Orthorhombic Lu3ScS3O4 from first principles

This crystal was built from Y4S3O4 (Amm2; itself a constructed crystal) by replacing Y by Lu, then replacing 25% of the Lu by Sc in an ordered pattern.

Our DFT code relaxed the cell in HSE06, with our DFT code's soft PAW datasets, plane waves to 420 eV, Gaussian smearing of 0.02 eV, and energies, forces and stresses corrected to twice the k-points along each axis by r2SCAN's change. A copy was also relaxed with r2SCAN (our DFT code).

Computing times, on virtual CPUs of a shared AMD EPYC server
Method | k-points | One run
HSE06 (our DFT code) | 2×4×4 | 90 s on 1 CPU
r2SCAN (our DFT code) | 3×7×7 | 91 s on 1 CPU
mBJ (VASP) | 3×7×7 | not given
One run is the wall time to compute the 11-atom cell from scratch, at fixed geometry with those k-points, plus any analysis of its bands, orbitals and charges, which differs between methods. Semilocal runs correct the energies, forces and stresses of HSE06 (our DFT code) for a coarse k-mesh, and a single run's time leaves them out.

The formation energy's elemental references include the S8 molecule. The HSE06 k-mesh is coarse, which can put its gap about 0.05 eV off.

Property | HSE06 | r2SCAN
Band gap (eV) | 3.00 | 2.19
Formation energy (eV/atom) | −2.963 | −3.097
Volume per atom (Å³) | 15.53 | 15.43

In HSE06 the gap is direct. mTASK in the program VASP has no result, as it failed a test of convergence.

At 0 K, HSE06 finds no imaginary vibration at the zone centre. Its HSE06 energy of mixing from Lu4S3O4 and Sc4S3O4 in the Amm2 structure is −4 meV/atom.

The crystal is orthorhombic (Amm2). Its primitive cell in JSON:
{"lattice_angstrom": [[8.0226, 0.0, 0.0], [0.0, 1.8218, 5.8428], [0.0, -1.8218, 5.8428]], "species": ["O", "O", "O", "O", "S", "S", "S", "Sc", "Lu", "Lu", "Lu"], "fractional": [[0.0, 0.591, 0.591], [0.5, 0.62, 0.62], [0.2394, 0.0803, 0.0803], [0.7606, 0.0803, 0.0803], [0.0, 0.325, 0.325], [0.3676, 0.3492, 0.3492], [0.6324, 0.3492, 0.3492], [0.0, 0.0084, 0.0084], [0.5, 0.0152, 0.0152], [0.2344, 0.6862, 0.6862], [0.7656, 0.6862, 0.6862]]}